Relaxed structures from a DFT study of WO2Br adsorbed on W(110)

They can include metastable forms and reference structures, such as a clean host or a free molecule. Learned potentials proposed many of the starting structures, and made any amorphous part.

A slab (BrO2W65), relaxed in rev-vdW-DF2 with the first 32 atoms held:
68
Lattice="10.9878 0 0 -3.6626 10.3594 0 0 0 25" pbc="T T F"
W 0 0 6
W 2.747 0 6
W 5.494 0 6
W 8.241 0 6
W -0.916 2.59 6
W 1.831 2.59 6
W 4.578 2.59 6
W 7.325 2.59 6
W -1.831 5.18 6
W 0.916 5.18 6
W 3.663 5.18 6
W 6.41 5.18 6
W -2.747 7.769 6
W 0 7.769 6
W 2.747 7.769 6
W 5.494 7.769 6
W 0.916 1.295 8.243
W 3.663 1.295 8.243
W 6.41 1.295 8.243
W 9.156 1.295 8.243
W 0 3.885 8.243
W 2.747 3.885 8.243
W 5.494 3.885 8.243
W 8.241 3.885 8.243
W -0.916 6.475 8.243
W 1.831 6.475 8.243
W 4.578 6.475 8.243
W 7.325 6.475 8.243
W -1.831 9.064 8.243
W 0.916 9.064 8.243
W 3.663 9.064 8.243
W 6.41 9.064 8.243
W 5.48 0.011 10.492
W 8.235 0.003 10.485
W -0.908 2.585 10.491
W 1.855 2.582 10.504
W 4.561 2.602 10.502
W 7.325 2.588 10.485
W -1.826 5.178 10.487
W 0.933 5.166 10.497
W 3.67 5.194 10.468
W 6.414 5.181 10.489
W -2.741 7.767 10.492
W 0.003 7.764 10.48
W 2.745 7.775 10.483
W 5.492 7.769 10.492
W 7.305 10.345 10.456
W -0.926 10.357 10.493
W 5.504 3.9 12.63
W 1.831 6.496 12.64
W 4.588 6.492 12.637
W -1.837 9.043 12.644
W 0.918 9.045 12.642
W 6.416 9.079 12.639
W 0.904 1.284 12.693
W 6.426 1.299 12.651
W 9.149 1.298 12.659
W -0.036 3.864 12.659
W 8.249 3.884 12.653
W -0.908 6.452 12.655
W 7.33 6.473 12.657
W 3.663 9.075 12.651
W 3.703 1.231 12.802
W 2.753 3.945 12.791
O 3.555 1.231 14.844
O 2.564 3.905 14.79
W 1.985 2.15 14.897
Br 0.382 1.56 16.613

A slab (BrO2W65), relaxed in rev-vdW-DF2 with the first 32 atoms held:
68
Lattice="10.9878 0 0 -3.6626 10.3594 0 0 0 25" pbc="T T F"
W 0 0 6
W 2.747 0 6
W 5.494 0 6
W 8.241 0 6
W -0.916 2.59 6
W 1.831 2.59 6
W 4.578 2.59 6
W 7.325 2.59 6
W -1.831 5.18 6
W 0.916 5.18 6
W 3.663 5.18 6
W 6.41 5.18 6
W -2.747 7.769 6
W 0 7.769 6
W 2.747 7.769 6
W 5.494 7.769 6
W 0.916 1.295 8.243
W 3.663 1.295 8.243
W 6.41 1.295 8.243
W 9.156 1.295 8.243
W 0 3.885 8.243
W 2.747 3.885 8.243
W 5.494 3.885 8.243
W 8.241 3.885 8.243
W -0.916 6.475 8.243
W 1.831 6.475 8.243
W 4.578 6.475 8.243
W 7.325 6.475 8.243
W -1.831 9.064 8.243
W 0.916 9.064 8.243
W 3.663 9.064 8.243
W 6.41 9.064 8.243
W 5.464 7.749 10.449
W 2.74 0.006 10.506
W -0.915 2.588 10.493
W 1.843 2.615 10.452
W 4.58 2.59 10.486
W 7.334 2.582 10.497
W -1.831 5.181 10.488
W 0.907 5.186 10.495
W 3.66 5.181 10.494
W 6.417 5.174 10.486
W -2.737 7.769 10.483
W -0.017 7.786 10.508
W 2.73 7.776 10.484
W -3.658 10.354 10.486
W 1.833 10.354 10.498
W 4.579 10.351 10.508
W 6.345 1.352 12.645
W -0.008 3.903 12.646
W 2.73 3.885 12.632
W 4.571 6.471 12.618
W 7.331 6.459 12.643
W 6.451 8.965 12.603
W 0.913 1.317 12.656
W 3.653 1.302 12.655
W 5.486 3.893 12.663
W 8.237 3.887 12.658
W -0.919 6.486 12.661
W 1.839 6.503 12.658
W 0.944 9.087 12.663
W 3.684 9.103 12.734
W 9.122 1.359 12.797
W -1.787 9.054 12.898
O 5.178 9.884 13.99
W 7.288 10.275 14.623
O -2.151 9.33 14.898
Br 9.498 1.901 15.538

A slab (BrO2W65), relaxed in rev-vdW-DF2 with the first 32 atoms held:
68
Lattice="10.9878 0 0 -3.6626 10.3594 0 0 0 25" pbc="T T F"
W 0 0 6
W 2.747 0 6
W 5.494 0 6
W 8.241 0 6
W -0.916 2.59 6
W 1.831 2.59 6
W 4.578 2.59 6
W 7.325 2.59 6
W -1.831 5.18 6
W 0.916 5.18 6
W 3.663 5.18 6
W 6.41 5.18 6
W -2.747 7.769 6
W 0 7.769 6
W 2.747 7.769 6
W 5.494 7.769 6
W 0.916 1.295 8.243
W 3.663 1.295 8.243
W 6.41 1.295 8.243
W 9.156 1.295 8.243
W 0 3.885 8.243
W 2.747 3.885 8.243
W 5.494 3.885 8.243
W 8.241 3.885 8.243
W -0.916 6.475 8.243
W 1.831 6.475 8.243
W 4.578 6.475 8.243
W 7.325 6.475 8.243
W -1.831 9.064 8.243
W 0.916 9.064 8.243
W 3.663 9.064 8.243
W 6.41 9.064 8.243
W -0.908 2.623 10.459
W 1.836 2.587 10.488
W 4.582 2.587 10.49
W 7.329 2.591 10.509
W 0.912 5.184 10.494
W 3.663 5.181 10.49
W 6.417 5.179 10.496
W 9.144 5.186 10.489
W -0.012 7.772 10.491
W 2.726 7.756 10.459
W 5.485 7.774 10.505
W 8.222 7.779 10.503
W 4.589 10.349 10.487
W -3.654 10.353 10.482
W -0.914 10.358 10.487
W 1.83 10.354 10.486
W 0.94 1.3 12.643
W 9.265 1.296 12.598
W -0.002 3.891 12.629
W 5.422 3.927 12.65
W 1.824 6.497 12.633
W 3.69 1.31 12.659
W 6.373 1.332 12.724
W 8.203 3.844 12.747
W 2.735 3.893 12.663
W 7.314 6.431 12.658
W -0.941 6.457 12.655
W 4.565 6.486 12.653
W -1.83 9.069 12.655
W 0.901 9.085 12.655
W 3.639 9.087 12.688
W 6.446 9.029 12.871
O 7.88 2.08 14.017
W 8.347 0.04 14.675
O 6.115 9.269 14.857
Br 6.937 0.39 16.655

A slab (BrO2W65), relaxed in rev-vdW-DF2 with the first 32 atoms held:
68
Lattice="10.9878 0 0 -3.6626 10.3594 0 0 0 25" pbc="T T F"
W 0 0 6
W 2.747 0 6
W 5.494 0 6
W 8.241 0 6
W -0.916 2.59 6
W 1.831 2.59 6
W 4.578 2.59 6
W 7.325 2.59 6
W -1.831 5.18 6
W 0.916 5.18 6
W 3.663 5.18 6
W 6.41 5.18 6
W -2.747 7.769 6
W 0 7.769 6
W 2.747 7.769 6
W 5.494 7.769 6
W 0.916 1.295 8.243
W 3.663 1.295 8.243
W 6.41 1.295 8.243
W 9.156 1.295 8.243
W 0 3.885 8.243
W 2.747 3.885 8.243
W 5.494 3.885 8.243
W 8.241 3.885 8.243
W -0.916 6.475 8.243
W 1.831 6.475 8.243
W 4.578 6.475 8.243
W 7.325 6.475 8.243
W -1.831 9.064 8.243
W 0.916 9.064 8.243
W 3.663 9.064 8.243
W 6.41 9.064 8.243
W 0.007 0 10.496
W 2.734 0.007 10.489
W 5.49 0.004 10.494
W 8.241 0.002 10.49
W 1.813 2.599 10.503
W 4.566 2.592 10.491
W 7.304 2.576 10.459
W 10.064 2.594 10.505
W -1.821 5.169 10.487
W 0.924 5.173 10.482
W 3.664 5.178 10.487
W 6.408 5.175 10.486
W -2.744 7.77 10.509
W 0.008 7.803 10.458
W 2.751 7.767 10.488
W 5.497 7.766 10.49
W 6.402 1.317 12.633
W -0.807 6.476 12.598
W 1.856 6.479 12.643
W 0.913 9.071 12.629
W 0.905 1.252 12.658
W 3.637 1.278 12.655
W 9.143 1.306 12.653
W 2.748 3.89 12.655
W 5.479 3.906 12.655
W 8.217 3.908 12.688
W 4.605 6.49 12.659
W 7.288 6.513 12.724
W -1.869 9.025 12.747
W 3.65 9.072 12.663
W 6.337 9.107 12.65
W 0.036 3.849 12.871
O -2.192 7.259 14.015
W -1.725 5.22 14.675
O -0.296 4.09 14.857
Br 7.843 5.564 16.649

A slab (BrO2W65), relaxed in rev-vdW-DF2 with the first 32 atoms held:
68
Lattice="10.9878 0 0 -3.6626 10.3594 0 0 0 25" pbc="T T F"
W 0 0 6
W 2.747 0 6
W 5.494 0 6
W 8.241 0 6
W -0.916 2.59 6
W 1.831 2.59 6
W 4.578 2.59 6
W 7.325 2.59 6
W -1.831 5.18 6
W 0.916 5.18 6
W 3.663 5.18 6
W 6.41 5.18 6
W -2.747 7.769 6
W 0 7.769 6
W 2.747 7.769 6
W 5.494 7.769 6
W 0.916 1.295 8.243
W 3.663 1.295 8.243
W 6.41 1.295 8.243
W 9.156 1.295 8.243
W 0 3.885 8.243
W 2.747 3.885 8.243
W 5.494 3.885 8.243
W 8.241 3.885 8.243
W -0.916 6.475 8.243
W 1.831 6.475 8.243
W 4.578 6.475 8.243
W 7.325 6.475 8.243
W -1.831 9.064 8.243
W 0.916 9.064 8.243
W 3.663 9.064 8.243
W 6.41 9.064 8.243
W 10.966 0.009 10.513
W 1.838 2.582 10.473
W 4.577 2.589 10.479
W 7.324 2.55 10.466
W 10.045 2.575 10.487
W -1.817 5.192 10.485
W 0.936 5.217 10.454
W 3.665 5.188 10.487
W 6.412 5.189 10.488
W -2.728 7.755 10.516
W 0.006 7.769 10.496
W 2.759 7.773 10.501
W 5.5 7.774 10.49
W 4.58 10.349 10.491
W -0.921 10.352 10.486
W 1.829 10.35 10.5
W 6.427 1.3 12.632
W 0.1 3.841 12.569
W 5.457 3.879 12.647
W 8.148 3.891 12.631
W 0.921 9.061 12.644
W 0.976 1.276 12.66
W 3.667 1.288 12.656
W 2.788 3.858 12.656
W 1.842 6.451 12.672
W 4.598 6.471 12.661
W 7.273 6.503 12.708
W -1.816 9.059 12.662
W 3.691 9.085 12.662
W 6.416 9.079 12.662
W -0.906 6.475 12.812
W 9.179 1.358 12.935
O 8.543 5.498 14.03
W -1.279 3.727 14.616
O 9.477 1.898 14.876
Br 0.192 6.074 15.234
